Relaxed structures: Fd-3m YRh2(110) on Im-3m Li(110)

2 cells of YRh2(110) on 9 of Li(110), with [1-12] along [1-15]; the film is strained by −1.5% and −1.5% in the plane and +1.6% along its normal. The learned potential PET-MAD placed the film on the substrate, for up to three pairs of terminations. DFT then relaxed up to 6 Å on each side of the interface, with the rest of the substrate held and the rest of the film rigid, and the same atoms of each slab alone.

The interface (45 Li, 40 Rh and 20 Y atoms), relaxed in r2SCAN+rVV10:
105
Lattice="-3.0085 -8.5092 0 9.0254 0 0 0 0 35.84" pbc="T T F"
Li -0.009 -8.492 6.67
Li 3 -8.492 6.67
Li 6.008 -8.492 6.67
Li -1.012 -5.656 6.67
Li 1.997 -5.656 6.67
Li 5.005 -5.656 6.67
Li 0.994 -2.82 6.67
Li 4.003 -2.82 6.67
Li 7.011 -2.82 6.67
Li -2.001 -7.088 9.031
Li 1.008 -7.088 9.031
Li 4.016 -7.088 9.031
Li 0.005 -4.252 9.031
Li 3.013 -4.252 9.031
Li 6.022 -4.252 9.031
Li 2.011 -1.415 9.031
Li 5.019 -1.415 9.031
Li 8.027 -1.415 9.031
Li -1.003 -5.673 11.447
Li 2.006 -5.673 11.447
Li 5.014 -5.673 11.447
Li 1.003 -2.836 11.447
Li 4.011 -2.836 11.447
Li 7.02 -2.836 11.447
Li 0 0 11.447
Li 3.009 0 11.447
Li 6.017 0 11.447
Li 1.212 -7.045 13.526
Li -0.212 -4.294 13.589
Li 5.062 -1.546 13.614
Li 8.24 -1.41 13.686
Li -1.956 -6.934 13.81
Li 2.657 -4.211 13.832
Li 4.05 -7.439 14.322
Li 5.571 -4.301 14.281
Li 2.409 -0.748 14.316
Li 0.968 -2.721 15.666
Li 0.263 -6.195 15.837
Li 1.802 -8.344 15.944
Li 6.501 -1.872 15.892
Li -1.311 -4.175 15.99
Li 0.258 -0.439 16.311
Li 5.967 -6.479 16.442
Li 3.414 -5.438 16.424
Li 3.467 -2.657 16.365
Rh 3.957 -8.287 17.348
Rh -0.376 -8.215 17.297
Rh 0.971 -4.297 17.413
Rh 5.647 -3.93 17.364
Rh 1.773 -1.916 18.445
Y 7.93 -2.371 18.584
Rh -2.703 -8.238 18.689
Y 1.845 -6.68 18.655
Rh 4.792 -6.127 18.668
Y -1.256 -5.671 18.693
Rh 3.318 -3.994 18.699
Y 4.784 -1.402 18.664
Rh -0.469 -8.352 19.986
Rh 4.098 -8.247 20.026
Rh 1.097 -3.958 20.033
Rh 5.543 -4.05 20.039
Rh 1.81 -8.291 21.34
Rh 0.301 -6.16 21.291
Y 3.293 -5.63 21.342
Rh -1.193 -4.019 21.33
Y 3.328 -2.421 21.334
Rh 6.337 -1.899 21.312
Y 0.295 -1.375 21.318
Y 6.337 -6.683 21.357
Rh -0.444 -8.283 22.674
Rh 4.069 -8.28 22.674
Rh 1.06 -4.025 22.674
Rh 5.573 -4.028 22.674
Rh -2.701 -8.284 24.019
Y 1.823 -6.679 24.02
Rh 4.824 -6.155 24.02
Y -1.205 -5.63 24.019
Rh 3.316 -4.03 24.019
Y 7.84 -2.424 24.02
Rh 1.815 -1.901 24.02
Y 4.812 -1.375 24.019
Rh -0.438 -8.279 25.395
Rh 4.064 -8.287 25.396
Rh 1.055 -4.032 25.396
Rh 5.579 -4.024 25.395
Y 6.324 -6.691 26.627
Y 3.322 -5.623 26.628
Y 3.315 -2.436 26.627
Y 0.314 -1.368 26.628
Rh 1.814 -8.285 26.734
Rh 0.312 -6.158 26.734
Rh -1.195 -4.031 26.734
Rh 6.329 -1.903 26.734
Rh -0.42 -8.269 28.095
Rh 4.047 -8.302 28.098
Rh 1.038 -4.048 28.098
Rh 5.597 -4.015 28.095
Rh -2.699 -8.284 29.223
Rh 4.822 -6.157 29.221
Rh 3.318 -4.029 29.223
Rh 1.814 -1.903 29.221
Y 1.936 -6.605 29.27
Y -1.312 -5.711 29.266
Y 7.953 -2.35 29.27
Y 4.705 -1.456 29.266

The strained slab of Fd-3m YRh2(110) alone (40 Rh and 20 Y atoms), relaxed in r2SCAN+rVV10:
60
Lattice="-3.0085 -8.5092 0 9.0254 0 0 0 0 25.6" pbc="T T F"
Rh 3.945 -8.371 6.899
Rh -0.296 -8.178 6.9
Rh 0.937 -4.117 6.899
Rh 5.721 -3.925 6.9
Y 1.904 -6.624 7.875
Y -1.263 -5.672 7.876
Y 7.921 -2.369 7.873
Y 4.753 -1.418 7.873
Rh -2.689 -8.276 8.123
Rh 4.834 -6.147 8.122
Rh 3.328 -4.021 8.123
Rh 1.825 -1.893 8.122
Rh -0.425 -8.269 9.47
Rh 4.073 -8.28 9.47
Rh 1.064 -4.025 9.47
Rh 5.592 -4.014 9.47
Rh 1.824 -8.274 10.749
Y 6.357 -6.664 10.696
Y 3.307 -5.63 10.695
Rh -1.185 -4.019 10.749
Y 3.349 -2.409 10.695
Y 0.298 -1.375 10.695
Rh 0.319 -6.147 10.75
Rh 6.336 -1.892 10.75
Rh -0.432 -8.276 12.097
Rh 4.08 -8.273 12.096
Rh 1.072 -4.018 12.096
Rh 5.585 -4.021 12.097
Rh -2.689 -8.277 13.441
Y 1.835 -6.672 13.442
Rh 4.835 -6.148 13.442
Y -1.193 -5.623 13.441
Rh 3.328 -4.023 13.441
Y 7.852 -2.417 13.442
Rh 1.827 -1.894 13.442
Y 4.824 -1.368 13.441
Rh -0.426 -8.272 14.817
Rh 4.075 -8.28 14.818
Rh 1.067 -4.025 14.818
Rh 5.591 -4.017 14.817
Y 6.335 -6.684 16.049
Y 3.327 -2.429 16.049
Y 3.334 -5.616 16.05
Y 0.325 -1.361 16.05
Rh 1.825 -8.278 16.156
Rh 0.323 -6.151 16.156
Rh -1.183 -4.024 16.156
Rh 6.34 -1.896 16.156
Rh -0.409 -8.262 17.517
Rh 4.059 -8.295 17.52
Rh 1.05 -4.041 17.52
Rh 5.608 -4.008 17.517
Rh -2.687 -8.277 18.645
Rh 4.834 -6.15 18.644
Rh 3.33 -4.022 18.645
Rh 1.825 -1.896 18.644
Y 1.947 -6.598 18.693
Y -1.3 -5.704 18.688
Y 7.964 -2.343 18.693
Y 4.717 -1.449 18.688

The interface (45 Li, 40 Rh and 20 Y atoms), relaxed in r2SCAN+rVV10:
105
Lattice="-3.0085 -8.5092 0 9.0254 0 0 0 0 38.4" pbc="T T F"
Li -0.009 -8.492 7.448
Li 3 -8.492 7.448
Li 6.008 -8.492 7.448
Li -1.012 -5.656 7.448
Li 1.997 -5.656 7.448
Li 5.005 -5.656 7.448
Li 0.994 -2.82 7.448
Li 4.003 -2.82 7.448
Li 7.011 -2.82 7.448
Li -2.001 -7.088 9.809
Li 1.008 -7.088 9.809
Li 4.016 -7.088 9.809
Li 0.005 -4.252 9.809
Li 3.013 -4.252 9.809
Li 6.022 -4.252 9.809
Li 2.011 -1.415 9.809
Li 5.019 -1.415 9.809
Li 8.027 -1.415 9.809
Li -1.003 -5.673 12.224
Li 2.006 -5.673 12.224
Li 5.014 -5.673 12.224
Li 1.003 -2.836 12.224
Li 4.011 -2.836 12.224
Li 7.02 -2.836 12.224
Li 0 0 12.224
Li 3.009 0 12.224
Li 6.017 0 12.224
Li 0.991 -7.362 14.368
Li 6.146 -4.299 14.457
Li 2.978 -4.232 14.483
Li 1.832 -1.411 14.531
Li -1.874 -6.98 14.587
Li 4.8 -1.723 14.639
Li 7.995 -0.951 14.57
Li 4.022 -6.694 14.728
Li -0.016 -3.752 15.084
Li 1.198 -5.787 16.394
Li 2.668 -8.212 16.46
Li 7.107 -2.388 16.502
Li 4.898 -4.785 16.941
Li 5.593 -7.722 16.972
Li 2.472 -3.163 16.989
Li 2.162 -0.341 16.976
Li -1.416 -5.918 17.534
Li 4.62 -1.888 17.733
Rh 0.107 -1.91 17.936
Rh 3.053 -6.186 17.99
Rh -2.012 -8.126 19.201
Rh 5.503 -6.029 19.233
Y 0.95 -7.618 19.288
Y 1.099 -4.314 19.273
Rh 3.983 -3.895 19.254
Rh 2.517 -1.738 19.25
Y 7.133 -0.127 19.293
Y 6.965 -3.41 19.358
Rh -1.26 -6.006 20.522
Rh 3.319 -5.981 20.61
Rh 4.759 -1.767 20.551
Rh 0.303 -1.701 20.588
Rh 2.537 -8.122 21.887
Rh 1.03 -5.983 21.884
Rh -0.463 -3.861 21.893
Rh 7.049 -1.73 21.898
Y 2.549 -0.126 21.928
Y 5.538 -7.592 21.95
Y 5.541 -4.394 21.961
Y 2.52 -3.334 21.956
Rh -1.222 -5.984 23.248
Rh 3.28 -5.991 23.244
Rh 0.284 -1.732 23.237
Rh 4.798 -1.729 23.261
Rh -1.981 -8.119 24.587
Y 1.017 -7.593 24.587
Rh 5.537 -5.993 24.586
Y 1.036 -4.388 24.587
Rh 4.037 -3.864 24.587
Y 7.034 -3.339 24.587
Rh 2.529 -1.739 24.586
Y 7.053 -0.133 24.587
Rh 3.265 -6.006 25.887
Rh 0.257 -1.751 25.887
Rh -1.233 -5.992 25.972
Rh 4.784 -1.738 25.972
Y 5.556 -4.386 27.243
Y 2.547 -0.131 27.243
Rh 2.545 -8.12 27.306
Y 5.526 -7.597 27.25
Rh 1.032 -5.985 27.3
Rh -0.464 -3.865 27.306
Y 2.518 -3.343 27.25
Rh 7.048 -1.73 27.3
Rh 3.307 -5.976 28.515
Rh 0.299 -1.721 28.515
Rh -1.173 -5.956 28.703
Rh 4.843 -1.702 28.703
Rh -1.983 -8.118 29.806
Rh 5.543 -5.997 29.804
Rh 4.034 -3.864 29.806
Rh 2.534 -1.742 29.804
Y 0.949 -7.646 29.964
Y 6.966 -3.391 29.964
Y 1.177 -4.294 30.067
Y 7.194 -0.039 30.067
Rh 3.077 -6.145 31.047
Rh 0.069 -1.891 31.047

The strained slab of Fd-3m YRh2(110) alone (40 Rh and 20 Y atoms), relaxed in r2SCAN+rVV10:
60
Lattice="-3.0085 -8.5092 0 9.0254 0 0 0 0 26.88" pbc="T T F"
Rh 3.052 -6.141 6.958
Rh 0.045 -1.886 6.958
Y 1.148 -4.296 7.958
Y 7.164 -0.041 7.957
Y 0.929 -7.642 8.083
Y 6.946 -3.386 8.084
Rh -2.017 -8.127 8.216
Rh 5.504 -6.003 8.219
Rh 4 -3.873 8.216
Rh 2.495 -1.748 8.22
Rh -1.218 -5.967 9.385
Rh 4.798 -1.713 9.385
Rh 3.266 -5.986 9.521
Rh 0.258 -1.731 9.521
Rh 2.517 -8.119 10.748
Rh -0.492 -3.865 10.748
Y 5.5 -7.598 10.771
Rh 1.005 -5.983 10.751
Y 5.533 -4.383 10.769
Y 2.491 -3.343 10.771
Rh 7.022 -1.728 10.751
Y 2.524 -0.129 10.769
Rh -1.256 -5.992 12.095
Rh 3.267 -5.984 12.115
Rh 0.258 -1.73 12.115
Rh 4.761 -1.738 12.095
Rh -2.006 -8.12 13.449
Y 0.991 -7.594 13.448
Rh 5.512 -5.994 13.448
Y 1.01 -4.388 13.449
Rh 4.011 -3.865 13.449
Y 7.008 -3.339 13.448
Rh 2.503 -1.739 13.448
Y 7.027 -0.134 13.449
Rh 3.239 -6.006 14.749
Rh 0.231 -1.752 14.749
Rh -1.259 -5.993 14.834
Rh 4.758 -1.738 14.834
Y 5.5 -7.598 16.112
Y 5.53 -4.386 16.105
Y 2.492 -3.343 16.112
Y 2.521 -0.132 16.105
Rh 2.519 -8.12 16.168
Rh 1.006 -5.985 16.162
Rh -0.49 -3.866 16.168
Rh 7.023 -1.731 16.162
Rh 3.281 -5.976 17.376
Rh 0.273 -1.721 17.376
Rh -1.199 -5.957 17.565
Rh 4.818 -1.702 17.565
Rh -2.008 -8.119 18.668
Rh 5.517 -5.997 18.666
Rh 4.009 -3.864 18.668
Rh 2.509 -1.743 18.666
Y 0.923 -7.646 18.826
Y 6.94 -3.392 18.826
Y 1.151 -4.294 18.928
Y 7.168 -0.04 18.928
Rh 3.051 -6.146 19.908
Rh 0.043 -1.891 19.908

The interface (45 Li, 40 Rh and 20 Y atoms), relaxed in r2SCAN+rVV10:
105
Lattice="-3.0085 -8.5092 0 9.0254 0 0 0 0 38.4" pbc="T T F"
Li -0.009 -8.492 7.447
Li 3 -8.492 7.447
Li 6.008 -8.492 7.447
Li -1.012 -5.656 7.447
Li 1.997 -5.656 7.447
Li 5.005 -5.656 7.447
Li 0.994 -2.82 7.447
Li 4.003 -2.82 7.447
Li 7.011 -2.82 7.447
Li -2.001 -7.088 9.807
Li 1.008 -7.088 9.807
Li 4.016 -7.088 9.807
Li 0.005 -4.252 9.807
Li 3.013 -4.252 9.807
Li 6.022 -4.252 9.807
Li 2.011 -1.415 9.807
Li 5.019 -1.415 9.807
Li 8.027 -1.415 9.807
Li -1.003 -5.673 12.223
Li 2.006 -5.673 12.223
Li 5.014 -5.673 12.223
Li 1.003 -2.836 12.223
Li 4.011 -2.836 12.223
Li 7.02 -2.836 12.223
Li 0 0 12.223
Li 3.009 0 12.223
Li 6.017 0 12.223
Li 3.025 -4.213 14.439
Li 1.576 -7.022 14.526
Li 4.393 -7.02 14.47
Li 1.879 -1.576 14.504
Li 7.932 -1.495 14.529
Li -1.819 -7.084 14.65
Li -0.067 -4.491 14.55
Li 4.951 -1.55 15.153
Li 6.07 -4.282 15.292
Li 0 -8.209 16.309
Li 3.7 -8.041 16.862
Li 3.454 -5.157 16.883
Li 0.895 -3.6 16.855
Li 0.32 -0.796 16.887
Li 5.938 -6.548 17.456
Li 7.263 -2.356 17.475
Li 2.972 -2.275 17.496
Li 1.366 -6.427 17.591
Rh 3.606 -6.534 19.115
Rh 2.109 -4.395 19.111
Rh 0.573 -2.285 19.106
Rh 8.072 -0.17 19.104
Y -0.798 -4.876 19.211
Y 5.176 -0.594 19.239
Y -1.046 -8.223 19.311
Y 5.005 -3.962 19.258
Rh 5.825 -6.573 20.401
Rh 1.374 -6.505 20.414
Rh 2.806 -2.3 20.41
Rh 7.373 -2.278 20.392
Rh 6.599 -4.419 21.737
Rh 5.094 -2.287 21.746
Rh -0.916 -6.532 21.753
Rh 3.599 -0.154 21.754
Y 3.585 -8.142 21.859
Y 3.597 -4.943 21.869
Y 0.574 -3.887 21.855
Y 0.572 -0.699 21.884
Rh 1.336 -6.539 23.104
Rh 5.85 -6.544 23.095
Rh 2.838 -2.285 23.096
Rh 7.35 -2.29 23.092
Y -0.928 -8.143 24.462
Rh 3.592 -6.543 24.462
Y -0.909 -4.938 24.463
Rh 2.091 -4.415 24.463
Y 5.088 -3.889 24.462
Rh 0.584 -2.289 24.462
Y 5.108 -0.683 24.463
Rh 8.108 -0.16 24.463
Rh 1.336 -6.542 25.805
Rh 5.849 -6.539 25.804
Rh 2.84 -2.284 25.804
Rh 7.353 -2.287 25.805
Y 3.578 -8.149 27.198
Rh -0.92 -6.547 27.168
Y 3.61 -4.935 27.199
Rh 6.605 -4.416 27.171
Y 0.569 -3.894 27.198
Rh 5.097 -2.292 27.168
Y 0.602 -0.68 27.199
Rh 3.597 -0.161 27.171
Rh 1.31 -6.56 28.466
Rh 5.874 -6.526 28.463
Rh 2.866 -2.271 28.463
Rh 7.327 -2.305 28.466
Rh 3.59 -6.547 29.781
Rh 2.09 -4.416 29.78
Rh 0.582 -2.293 29.781
Rh 8.107 -0.162 29.78
Y -0.817 -4.875 30.048
Y 5.2 -0.62 30.048
Y -1.027 -8.213 30.054
Y 4.99 -3.958 30.054
Rh 1.182 -6.653 30.996
Rh 6.006 -6.429 30.994
Rh 7.199 -2.398 30.996
Rh 2.998 -2.175 30.994

The strained slab of Fd-3m YRh2(110) alone (40 Rh and 20 Y atoms), relaxed in r2SCAN+rVV10:
60
Lattice="-3.0085 -8.5092 0 9.0254 0 0 0 0 25.6" pbc="T T F"
Y -1.042 -8.229 6.912
Y -0.766 -4.843 6.912
Y 4.975 -3.974 6.912
Y 5.251 -0.589 6.912
Rh 3.606 -6.539 6.965
Rh 2.107 -4.408 6.965
Rh 0.598 -2.284 6.965
Rh 8.124 -0.153 6.965
Rh 1.322 -6.553 8.105
Rh 5.891 -6.513 8.105
Rh 2.883 -2.259 8.105
Rh 7.339 -2.299 8.105
Rh -0.907 -6.537 9.445
Rh 6.618 -4.407 9.446
Rh 5.11 -2.282 9.445
Rh 3.61 -0.152 9.446
Y 3.61 -8.129 9.55
Y 3.605 -4.941 9.55
Y 0.601 -3.874 9.55
Y 0.596 -0.687 9.55
Rh 1.356 -6.529 10.791
Rh 5.857 -6.538 10.791
Rh 2.849 -2.283 10.791
Rh 7.373 -2.274 10.791
Y -0.915 -8.135 12.158
Rh 3.605 -6.535 12.158
Y -0.896 -4.93 12.159
Rh 2.104 -4.407 12.159
Y 5.102 -3.881 12.158
Rh 0.597 -2.281 12.158
Y 5.121 -0.675 12.159
Rh 8.121 -0.152 12.159
Rh 1.35 -6.534 13.5
Rh 5.862 -6.531 13.5
Rh 2.854 -2.276 13.5
Rh 7.367 -2.279 13.5
Y 3.591 -8.141 14.894
Rh -0.907 -6.539 14.864
Y 3.623 -4.926 14.895
Rh 6.619 -4.408 14.866
Y 0.582 -3.886 14.894
Rh 5.11 -2.284 14.864
Y 0.615 -0.672 14.895
Rh 3.61 -0.153 14.866
Rh 1.324 -6.552 16.162
Rh 5.888 -6.518 16.159
Rh 2.879 -2.263 16.159
Rh 7.341 -2.297 16.162
Rh 3.604 -6.539 17.476
Rh 2.103 -4.408 17.476
Rh 0.595 -2.285 17.476
Rh 8.12 -0.153 17.476
Y -1.013 -8.205 17.749
Y -0.803 -4.866 17.744
Y 5.004 -3.95 17.749
Y 5.214 -0.612 17.744
Rh 1.195 -6.645 18.692
Rh 6.02 -6.421 18.69
Rh 7.212 -2.39 18.692
Rh 3.011 -2.167 18.69
